Relaxed structures from a DFT study of an N vacancy near the interface of Si3N4 on Si(001)

They can include metastable forms and reference structures, such as a clean host or a free molecule. Learned potentials proposed many of the starting structures, and made any amorphous part.

A periodic cell (H18N71Si163, charge -1), relaxed in r2SCAN:
252
Lattice="11.5491 0 0 0 11.5491 0 0.5542 0.4135 28.1478" pbc="T T T"
H 7.216 2.556 0.002
N 6.87 3.522 0.027
Si 6.566 8.95 0.039
N 6.542 10.637 0.107
N 11.398 4.666 0.155
N 4.154 0.248 0.543
N 4.117 4.035 0.515
H 0.375 5.364 0.672
Si 9.707 0.445 0.787
Si 9.882 4.456 0.986
Si 9.731 8.457 0.957
Si 2.516 0.134 1.178
Si 5.688 3.832 1.242
Si 2.485 3.915 1.226
Si 2.848 7.881 1.372
Si 5.633 11.435 1.389
Si 5.235 7.869 1.571
Si 9.885 2.339 2.259
Si 9.808 6.362 2.329
Si 2.233 5.91 2.525
Si 5.925 5.851 2.542
Si 9.64 10.2 2.473
Si 5.971 1.933 2.585
Si 2.224 2.036 2.57
Si 2.178 9.808 2.573
Si 5.732 9.723 2.934
Si 0.192 6.126 3.732
Si 0.189 2.201 3.759
Si 7.994 2.156 3.763
Si 7.925 6.087 3.774
Si 0.107 9.937 3.767
Si 4.075 1.999 3.999
Si 4.056 5.899 3.994
Si 7.838 9.883 3.957
Si 3.854 9.818 4.224
Si 7.929 4.107 5.117
Si 0.179 4.151 5.102
Si 0.167 0.285 5.182
Si 7.874 7.924 5.247
Si 0.166 7.992 5.16
Si 7.887 0.288 5.256
Si 4.047 3.975 5.299
Si 3.989 7.812 5.382
Si 3.996 0.209 5.478
Si 9.829 4.098 6.516
Si 9.818 0.225 6.606
Si 2.06 4.071 6.558
Si 6.018 4.067 6.562
Si 2.026 7.896 6.627
Si 5.966 7.907 6.635
Si 9.816 7.916 6.572
Si 2.009 0.243 6.684
Si 5.997 0.233 6.69
Si 9.814 2.193 7.922
Si 9.812 5.989 7.937
Si 2.036 2.192 7.984
Si 5.981 2.189 7.988
Si 2.052 5.969 7.958
Si 5.966 5.971 7.959
Si 2.064 9.814 7.984
Si 5.98 9.815 7.999
Si 9.809 9.819 7.968
Si 4.006 2.186 9.294
Si 7.912 2.186 9.323
Si 4.006 5.987 9.285
Si 7.885 5.981 9.313
Si 11.71 5.964 9.338
Si 4.017 9.805 9.313
Si 11.688 2.184 9.353
Si 7.89 9.791 9.358
Si 11.718 9.783 9.364
Si 4.014 0.216 10.598
Si 7.894 0.225 10.619
Si 11.714 0.21 10.635
Si 3.995 4.099 10.681
Si 7.88 4.1 10.719
Si 11.714 4.092 10.745
Si 11.724 7.846 10.749
Si 4.01 7.873 10.7
Si 7.868 7.852 10.739
Si 5.945 0.248 11.926
Si 2.103 0.228 11.962
Si 5.91 4.107 12.043
Si 9.799 11.699 11.977
Si 2.109 4.102 12.099
Si 9.795 4.095 12.094
Si 9.792 7.805 12.107
Si 2.115 7.851 12.124
Si 5.913 7.85 12.1
Si 5.876 2.148 13.315
Si 9.804 2.083 13.273
Si 2.07 9.874 13.331
Si 5.971 9.89 13.276
Si 2.142 2.123 13.356
Si 9.791 9.776 13.355
Si 2.137 5.949 13.604
Si 5.876 5.931 13.56
Si 9.798 5.938 13.595
Si 7.848 2.033 14.528
Si 11.724 2.034 14.596
Si 4.042 10.03 14.573
Si 7.856 9.747 14.675
Si 11.703 9.787 14.713
Si 4.021 2.205 14.794
Si 7.805 5.856 14.919
Si 11.758 5.934 14.987
Si 4.023 5.934 15.117
Si 7.846 11.727 15.917
Si 4.118 8.226 15.974
Si 11.636 11.731 16.02
Si 4.008 0.286 16.125
Si 7.862 3.751 16.076
Si 11.713 3.798 16.097
Si 7.764 7.874 16.146
Si 11.835 7.985 16.243
Si 3.993 3.81 16.577
H 9.605 9.79 17.127
Si 9.677 0.679 17.286
Si 9.791 3.156 17.278
Si 9.736 8.302 17.303
Si 2.355 8.674 17.396
Si 6.026 11.703 17.381
Si 1.987 11.782 17.399
Si 5.901 8.531 17.47
Si 6.17 3.221 17.641
Si 1.804 3.305 17.727
N 6.071 10.136 18.178
N 2.107 10.239 18.254
N 6.284 1.551 18.441
N 1.623 1.635 18.474
N 2.766 7.428 18.547
N 5.648 7.377 18.744
H 6.384 6.68 18.824
N 9.8 3.995 18.864
N 6.647 4.332 18.943
N 1.334 4.519 18.928
H 11.582 7.179 18.892
H 6.8 10.102 18.902
N 4.016 5.088 19.423
Si 4.174 6.822 19.413
N 11.128 9.878 19.428
Si 9.922 11.142 19.401
Si 1.35 7.325 19.541
Si 9.821 8.701 19.609
Si 8.223 4.059 19.67
Si 11.328 4.239 19.749
Si 1.24 10.134 19.789
Si 0.779 1.358 20.045
N 8.747 10.061 20.119
N 10.666 0.855 20.225
Si 6.42 1.673 20.205
Si 5.364 4.289 20.188
Si 2.469 4.88 20.256
H 10.047 1.632 20.431
N 7.825 2.608 20.605
N 0.498 2.916 20.642
N 1.629 8.721 20.556
N 5.104 2.687 20.682
N 1.737 6.315 20.808
H 4.021 10.241 20.833
N 1.588 11.522 20.79
N 9.299 7.74 20.971
H 6.13 8.64 21.011
N 8.389 5.036 21.083
N 4.149 7.149 21.185
N 10.95 5.06 21.251
N 5.991 0.533 21.473
Si 2.571 7.699 21.536
H 6.51 5.774 21.616
Si 8.348 9.186 21.595
N 5.771 5.084 21.666
Si 9.598 6.135 21.677
N 6.622 9.19 21.714
N 3.085 4.353 21.796
N 3.994 10.361 21.847
Si 11.251 3.486 22.037
Si 8.301 3.575 21.992
Si 4.885 1.767 22.135
Si 4.272 5.676 22.228
Si 2.659 11.437 22.206
N 3.171 1.541 22.336
Si 5.703 10.544 22.27
N 9.788 2.764 22.365
H 11.63 8.746 22.547
H 10.981 11.517 22.737
Si 2.507 3.078 22.822
N 11.321 7.93 23.064
N 2.411 7.993 23.13
N 0.825 3.055 23.199
N 8.955 9.496 23.223
N 9.294 6.394 23.404
N 7.998 3.79 23.701
N 2.084 10.756 23.742
N 10.87 11.464 23.749
N 8.228 0.919 23.829
N 5.461 2.005 23.777
Si 9.824 8.053 23.832
Si 9.111 2.395 23.894
N 4.208 5.903 23.929
Si 1.105 7.366 23.972
N 6.055 10.794 23.979
N 1.336 5.735 24.212
Si 9.218 11.048 24.156
N 3.122 3.484 24.336
H 4.44 7.873 24.266
Si 2.669 9.194 24.302
Si 6.595 0.854 24.417
Si 8.409 5.306 24.48
N 4.309 8.796 24.672
Si 0.783 11.473 24.692
Si 11.985 2.71 24.82
Si 2.822 5.122 24.799
H 0.639 5.261 24.802
N 7.057 6.283 24.871
Si 4.506 2.776 25.042
Si 5.51 5.606 25.004
N 10.277 2.505 25.061
N 1.413 8.412 25.334
Si 5.557 9.75 25.275
N 1.321 1.401 25.35
N 10.098 8.375 25.553
N 5.319 4.092 25.771
N 8.806 10.816 25.835
N 12.026 3.962 25.986
N 9.161 4.885 26.001
N 11.876 10.7 26.105
N 6.578 0.986 26.158
N 3.933 1.716 26.267
Si 10.364 3.716 26.258
N 6.98 8.823 26.279
Si 11.669 9.022 26.262
Si 8.82 9.207 26.348
Si 6.765 7.055 26.429
N 2.872 5.106 26.531
N 5.19 6.489 26.537
N 4.744 10.568 26.502
Si 2.254 1.757 26.785
Si 5.027 0.628 26.972
H 4.022 10.036 26.971
Si 7.997 11.924 27.011
Si 4.503 5 27.07
Si 1.634 4.135 27.377
H 10.185 3.223 27.623
Si 8.596 5.066 27.663
N 7.787 6.564 27.677
Si 12 11.096 27.781
N 9.026 1.304 27.893
N 2.015 11.938 27.934
N 11.606 9.267 28.018
H 8.378 7.294 28.063
H 3.003 8.358 28.085
N 8.846 8.997 28.059

A periodic cell (H18N71Si163, net moment 1 μB), relaxed in r2SCAN:
252
Lattice="11.5491 0 0 0 11.5491 0 0.5542 0.4135 28.1478" pbc="T T T"
H 7.243 2.556 0.012
N 6.91 3.528 0.049
Si 6.574 8.949 0.038
N 6.541 10.635 0.102
N 11.535 4.536 0.247
N 4.158 0.244 0.547
N 4.128 4.027 0.544
H 0.449 5.393 0.532
Si 9.702 0.427 0.792
Si 9.944 4.421 1.009
Si 9.739 8.453 0.958
Si 2.524 0.125 1.176
Si 5.727 3.832 1.261
Si 2.583 3.949 1.379
Si 2.867 7.903 1.361
Si 5.641 11.43 1.391
Si 5.248 7.87 1.571
Si 9.892 2.314 2.267
Si 9.84 6.351 2.321
Si 5.945 5.856 2.545
Si 9.643 10.187 2.481
Si 5.984 1.926 2.59
Si 2.211 2.01 2.585
Si 2.237 5.968 2.554
Si 2.178 9.811 2.581
Si 5.741 9.721 2.937
Si 0.183 2.197 3.778
Si 8.001 2.15 3.773
Si 0.192 6.124 3.753
Si 7.949 6.077 3.769
Si 0.109 9.933 3.775
Si 4.087 2.003 4.002
Si 4.083 5.897 4.005
Si 7.844 9.878 3.965
Si 3.861 9.818 4.223
Si 0.186 4.147 5.117
Si 7.938 4.103 5.122
Si 0.172 0.276 5.196
Si 7.888 7.914 5.246
Si 0.174 7.993 5.174
Si 7.896 0.281 5.263
Si 4.052 3.972 5.308
Si 3.995 7.816 5.386
Si 3.997 0.208 5.479
Si 9.833 4.094 6.527
Si 9.822 0.22 6.617
Si 2.067 4.066 6.569
Si 6.028 4.063 6.568
Si 2.035 7.892 6.636
Si 5.978 7.898 6.633
Si 9.822 7.911 6.582
Si 2.016 0.24 6.693
Si 6.001 0.233 6.69
Si 9.82 2.188 7.931
Si 9.817 5.985 7.946
Si 2.043 2.187 7.993
Si 5.987 2.184 7.993
Si 2.058 5.965 7.966
Si 5.971 5.967 7.964
Si 2.072 9.809 7.991
Si 5.985 9.811 7.996
Si 9.815 9.814 7.976
Si 4.013 2.182 9.301
Si 7.917 2.181 9.33
Si 4.012 5.982 9.291
Si 7.889 5.977 9.319
Si 11.716 5.959 9.345
Si 4.025 9.8 9.317
Si 11.694 2.179 9.361
Si 7.893 9.787 9.361
Si 11.724 9.777 9.371
Si 4.021 0.211 10.602
Si 7.898 0.219 10.624
Si 11.72 0.204 10.641
Si 4.001 4.094 10.687
Si 7.884 4.096 10.725
Si 7.872 7.849 10.743
Si 4.015 7.868 10.706
Si 11.719 4.088 10.752
Si 11.729 7.841 10.755
Si 5.95 0.243 11.932
Si 2.109 0.222 11.966
Si 5.915 4.103 12.049
Si 9.804 11.693 11.982
Si 2.115 4.097 12.104
Si 9.8 4.091 12.1
Si 2.12 7.846 12.129
Si 5.918 7.846 12.105
Si 9.796 7.801 12.112
Si 5.88 2.143 13.319
Si 9.808 2.078 13.277
Si 2.075 9.868 13.336
Si 5.975 9.884 13.282
Si 2.147 2.118 13.36
Si 9.796 9.771 13.361
Si 2.142 5.944 13.609
Si 5.881 5.927 13.564
Si 9.802 5.934 13.599
Si 7.852 2.028 14.531
Si 11.729 2.028 14.599
Si 4.046 10.024 14.579
Si 7.86 9.742 14.68
Si 11.708 9.782 14.718
Si 4.025 2.199 14.797
Si 7.809 5.853 14.923
Si 11.762 5.93 14.991
Si 4.027 5.931 15.121
Si 7.849 11.723 15.921
Si 4.122 8.221 15.98
Si 11.641 11.726 16.024
Si 4.012 0.281 16.128
Si 7.864 3.747 16.078
Si 11.717 3.794 16.099
Si 7.766 7.869 16.151
Si 11.841 7.979 16.248
Si 3.995 3.807 16.577
H 9.61 9.786 17.135
Si 9.681 0.676 17.287
Si 9.793 3.151 17.278
Si 9.74 8.296 17.305
Si 2.36 8.67 17.403
Si 6.028 11.699 17.384
Si 1.992 11.778 17.403
Si 5.905 8.529 17.477
Si 6.17 3.22 17.642
Si 1.809 3.303 17.729
N 6.075 10.134 18.184
N 2.112 10.236 18.262
N 6.283 1.549 18.445
N 1.628 1.633 18.478
N 2.771 7.427 18.56
H 6.389 6.679 18.833
N 5.654 7.378 18.757
N 9.802 3.994 18.865
N 6.647 4.331 18.947
N 1.34 4.52 18.932
H 11.584 7.175 18.902
H 6.811 10.101 18.901
N 4.02 5.087 19.436
Si 4.179 6.821 19.421
N 11.132 9.874 19.435
Si 9.926 11.139 19.401
Si 1.352 7.322 19.548
Si 9.826 8.696 19.61
Si 8.225 4.058 19.666
Si 11.331 4.24 19.744
Si 1.243 10.131 19.793
Si 0.781 1.355 20.043
N 8.75 10.057 20.121
N 10.669 0.852 20.229
Si 6.419 1.672 20.204
Si 5.369 4.288 20.194
Si 2.471 4.878 20.262
H 10.048 1.633 20.413
N 7.824 2.606 20.605
N 0.498 2.915 20.64
N 1.629 8.719 20.568
N 5.104 2.686 20.689
N 1.74 6.313 20.818
H 4.016 10.223 20.839
N 1.59 11.52 20.795
N 9.305 7.738 20.977
H 6.137 8.645 21.002
N 8.388 5.036 21.082
N 4.154 7.145 21.199
N 10.95 5.058 21.252
N 5.99 0.532 21.478
Si 2.575 7.695 21.54
H 6.506 5.775 21.624
Si 8.351 9.182 21.592
N 5.775 5.077 21.681
Si 9.597 6.131 21.675
N 6.625 9.186 21.715
N 3.085 4.353 21.811
N 3.994 10.357 21.853
Si 11.247 3.483 22.028
Si 8.295 3.576 21.987
Si 4.884 1.764 22.135
Si 4.275 5.673 22.236
Si 2.659 11.434 22.204
N 3.172 1.539 22.348
Si 5.704 10.54 22.267
N 9.784 2.766 22.365
H 11.627 8.71 22.512
H 10.985 11.501 22.734
Si 2.507 3.075 22.826
N 11.323 7.92 23.07
N 2.418 7.989 23.137
N 0.821 3.049 23.194
N 8.956 9.489 23.226
N 9.288 6.387 23.408
N 7.991 3.782 23.703
N 2.09 10.753 23.75
N 10.872 11.459 23.747
N 8.222 0.906 23.822
N 5.458 2.002 23.783
Si 9.823 8.046 23.83
Si 9.098 2.382 23.88
N 4.211 5.892 23.949
Si 1.109 7.368 23.974
N 6.051 10.787 23.981
N 1.347 5.737 24.226
Si 9.217 11.038 24.151
H 4.447 7.87 24.263
Si 2.676 9.191 24.305
Si 6.592 0.847 24.413
N 3.111 3.477 24.355
Si 8.406 5.296 24.477
N 4.312 8.784 24.687
Si 0.783 11.457 24.688
Si 11.964 2.681 24.794
Si 2.828 5.118 24.809
H 0.623 5.255 24.764
N 7.057 6.269 24.894
Si 4.505 2.768 25.043
Si 5.512 5.595 25.023
N 10.263 2.469 25.053
N 1.418 8.408 25.341
Si 5.559 9.743 25.276
N 1.314 1.394 25.356
N 10.102 8.367 25.556
N 5.308 4.081 25.793
N 8.806 10.81 25.834
N 11.993 3.943 25.956
N 9.162 4.864 26
N 11.875 10.697 26.107
N 6.579 0.986 26.157
N 3.934 1.713 26.279
Si 10.333 3.669 26.251
N 6.983 8.813 26.289
Si 11.671 9.018 26.26
Si 8.824 9.201 26.348
Si 6.771 7.043 26.449
N 4.745 10.564 26.502
N 2.86 5.08 26.57
N 5.193 6.472 26.566
Si 2.266 1.716 26.77
Si 5.039 0.62 26.977
H 4.032 10.026 26.976
Si 7.999 11.919 27.007
Si 4.507 4.985 27.092
Si 1.589 4.079 27.264
H 10.198 3.185 27.622
Si 8.636 5.07 27.669
N 7.815 6.56 27.686
Si 11.99 11.089 27.781
N 9.026 1.297 27.895
N 2.01 11.949 27.937
N 11.615 9.262 28.019
H 8.39 7.302 28.075
H 3.005 8.35 28.078
N 8.854 8.998 28.062

A periodic cell (H18N71Si163, net moment 1 μB), relaxed in r2SCAN:
252
Lattice="11.5491 0 0 0 11.5491 0 0.5542 0.4135 28.1478" pbc="T T T"
N 6.841 3.552 0.012
Si 6.563 8.959 0.028
N 11.324 5.034 0.057
N 6.546 10.651 0.095
N 4.163 0.242 0.538
N 4.053 4.014 0.505
H 0.224 5.798 0.555
Si 9.725 0.456 0.79
Si 9.884 4.571 0.989
Si 9.718 8.476 0.965
Si 2.529 0.099 1.169
Si 5.651 3.838 1.232
Si 2.429 3.874 1.214
Si 2.832 7.874 1.35
Si 5.646 11.441 1.392
Si 5.22 7.878 1.552
Si 9.928 2.386 2.224
Si 9.767 6.416 2.377
Si 2.181 5.903 2.494
Si 5.898 5.857 2.524
Si 9.637 10.221 2.474
Si 5.974 1.946 2.572
Si 2.197 1.998 2.557
Si 2.168 9.79 2.571
Si 5.728 9.723 2.927
Si 8.009 2.187 3.731
Si 0.165 6.132 3.741
Si 0.181 2.202 3.768
Si 7.881 6.098 3.788
Si 0.1 9.941 3.767
Si 4.069 2.006 3.978
Si 4.022 5.886 3.966
Si 7.832 9.892 3.953
Si 3.847 9.816 4.213
Si 7.92 4.114 5.116
Si 0.173 4.154 5.107
Si 0.159 0.284 5.187
Si 7.885 0.309 5.233
Si 0.156 7.999 5.165
Si 4.033 3.975 5.289
Si 7.854 7.937 5.253
Si 3.967 7.805 5.361
Si 3.981 0.215 5.46
Si 9.819 4.101 6.517
Si 9.805 0.229 6.601
Si 2.054 4.073 6.559
Si 6.007 4.067 6.555
Si 2.018 7.899 6.627
Si 5.943 7.907 6.627
Si 9.802 7.917 6.572
Si 2.004 0.248 6.683
Si 5.989 0.246 6.668
Si 9.806 2.194 7.921
Si 9.806 5.99 7.937
Si 2.031 2.194 7.984
Si 5.971 2.191 7.982
Si 2.048 5.972 7.958
Si 5.958 5.972 7.954
Si 2.059 9.818 7.982
Si 5.964 9.824 7.982
Si 9.798 9.823 7.963
Si 4 2.187 9.295
Si 7.903 2.186 9.32
Si 4.002 5.988 9.286
Si 7.877 5.981 9.31
Si 11.705 5.964 9.337
Si 4.011 9.812 9.312
Si 7.875 9.791 9.347
Si 11.681 2.185 9.352
Si 11.71 9.785 9.359
Si 4.01 0.219 10.6
Si 7.886 0.224 10.615
Si 11.71 0.21 10.633
Si 3.992 4.099 10.681
Si 7.874 4.099 10.717
Si 11.71 4.092 10.744
Si 11.72 7.848 10.746
Si 4.008 7.876 10.698
Si 7.861 7.854 10.734
Si 5.942 0.247 11.928
Si 2.098 0.228 11.963
Si 5.908 4.105 12.044
Si 9.794 11.697 11.974
Si 2.106 4.1 12.099
Si 9.792 4.093 12.093
Si 5.911 7.85 12.1
Si 9.788 7.805 12.103
Si 2.112 7.851 12.122
Si 5.877 2.147 13.319
Si 9.803 2.08 13.272
Si 2.068 9.873 13.331
Si 5.97 9.889 13.278
Si 2.141 2.122 13.358
Si 9.79 9.774 13.353
Si 2.136 5.947 13.603
Si 5.876 5.929 13.56
Si 9.796 5.937 13.592
Si 7.85 2.031 14.532
Si 11.723 2.03 14.598
Si 4.041 10.027 14.576
Si 7.857 9.745 14.675
Si 11.703 9.784 14.713
Si 4.021 2.2 14.796
Si 7.806 5.854 14.92
Si 11.757 5.93 14.986
Si 4.022 5.931 15.117
Si 7.85 11.723 15.92
Si 4.119 8.222 15.975
Si 11.639 11.726 16.023
Si 4.01 0.282 16.129
Si 7.871 3.75 16.081
Si 11.716 3.794 16.101
Si 7.766 7.872 16.146
Si 11.837 7.979 16.243
Si 3.997 3.805 16.578
H 9.609 9.786 17.14
Si 9.681 0.673 17.29
Si 9.799 3.148 17.286
Si 9.738 8.296 17.304
Si 2.357 8.665 17.398
Si 6.03 11.696 17.383
Si 1.99 11.774 17.404
Si 5.903 8.526 17.47
Si 6.179 3.215 17.644
Si 1.809 3.295 17.73
N 6.073 10.13 18.182
N 2.111 10.23 18.261
N 6.292 1.545 18.446
N 1.626 1.628 18.483
N 2.769 7.419 18.553
N 5.652 7.37 18.744
H 6.39 6.675 18.824
N 9.813 3.976 18.883
N 1.34 4.503 18.942
H 11.583 7.168 18.903
H 6.808 10.095 18.9
N 6.661 4.321 18.953
N 4.025 5.079 19.436
Si 4.18 6.814 19.412
N 11.134 9.87 19.44
Si 9.93 11.137 19.406
Si 1.354 7.313 19.546
Si 9.827 8.691 19.611
Si 8.234 4.043 19.682
Si 11.34 4.223 19.766
Si 1.246 10.123 19.793
Si 0.788 1.351 20.054
N 8.753 10.053 20.126
N 10.675 0.85 20.234
Si 6.426 1.666 20.206
Si 5.377 4.281 20.191
Si 2.477 4.866 20.263
H 10.055 1.629 20.426
N 7.834 2.593 20.621
N 1.632 8.71 20.568
N 5.108 2.679 20.684
N 0.523 2.906 20.676
N 1.745 6.303 20.815
H 4.025 10.219 20.837
N 1.597 11.512 20.796
N 9.304 7.729 20.978
H 6.13 8.631 21.017
N 8.4 5.018 21.1
N 4.158 7.142 21.189
N 10.961 5.05 21.268
N 5.996 0.529 21.478
Si 2.578 7.684 21.537
H 6.525 5.759 21.622
Si 8.351 9.175 21.592
N 5.783 5.071 21.675
Si 9.604 6.122 21.682
N 6.625 9.181 21.719
N 3.093 4.347 21.814
N 4.002 10.351 21.85
Si 8.316 3.555 22.006
Si 4.889 1.763 22.133
Si 11.267 3.484 22.061
Si 4.285 5.672 22.222
Si 2.665 11.424 22.203
Si 5.709 10.539 22.266
N 3.176 1.531 22.361
N 9.809 2.751 22.384
H 11.63 8.726 22.519
H 10.968 11.536 22.719
Si 2.512 3.072 22.835
N 11.322 7.929 23.066
N 2.42 7.958 23.139
N 0.834 3.078 23.246
N 8.952 9.485 23.227
N 9.305 6.383 23.414
N 8.022 3.774 23.724
N 2.084 10.722 23.734
N 10.866 11.46 23.731
N 8.247 0.92 23.839
N 5.478 2.018 23.773
Si 9.823 8.045 23.83
Si 9.143 2.388 23.912
N 4.216 5.896 23.93
Si 1.097 7.359 23.97
N 6.063 10.8 23.977
Si 9.218 11.034 24.148
N 1.317 5.721 24.227
H 4.463 7.873 24.242
Si 2.679 9.169 24.3
Si 6.61 0.86 24.41
N 3.115 3.479 24.366
Si 8.43 5.292 24.49
N 4.323 8.787 24.664
Si 0.771 11.423 24.664
Si 2.829 5.132 24.781
H 0.596 5.263 24.779
Si 12.03 2.696 24.866
N 7.071 6.262 24.883
Si 4.522 2.775 25.032
Si 5.518 5.603 25.008
N 10.32 2.511 25.083
N 1.35 1.347 25.318
N 1.418 8.392 25.339
Si 5.573 9.742 25.262
N 10.098 8.357 25.554
N 5.295 4.096 25.787
N 8.819 10.809 25.831
N 9.189 4.872 26.016
N 0.518 3.86 26.145
N 11.864 10.677 26.092
N 6.607 0.993 26.153
N 3.978 1.669 26.237
Si 10.356 3.675 26.317
N 6.99 8.822 26.266
Si 11.665 8.996 26.259
Si 8.826 9.201 26.344
Si 6.779 7.058 26.427
N 2.868 5.193 26.518
N 5.205 6.495 26.544
N 4.771 10.549 26.503
Si 2.332 1.561 26.704
Si 5.086 0.599 26.979
H 4.072 10.007 26.993
Si 8.024 11.922 27.003
Si 4.499 5.023 27.071
Si 1.562 4.477 27.409
H 10.145 3.242 27.692
Si 8.595 5.08 27.67
N 7.802 6.581 27.674
Si 11.985 11.061 27.773
N 9.057 1.303 27.875
N 2.042 11.862 27.904
N 11.6 9.25 28.017
H 7.707 2.991 28.103
H 8.391 7.311 28.063
H 2.984 8.363 28.064
N 8.843 9.009 28.058
